Relaxed structures: YTi2S4I

In YTi2S4I, every Y atom was replaced by In, La or Lu. Each began in the structure of YTi2S4I, and the atoms and the lattice relaxed within its symmetry.

LaTi2S4I (P4/mmm), held on the lattice of YTi2S4I, relaxed in PBEsol (GPAW):
{"group": "P4/mmm", "cell": {"a": 4.657, "c": 9.058}, "sites": [["I", "1a", 0, 0, 0], ["La", "1d", 0.5, 0.5, 0.5], ["S", "4i", 0, 0.5, 0.3082], ["Ti", "2g", 0, 0, 0.2938]]}
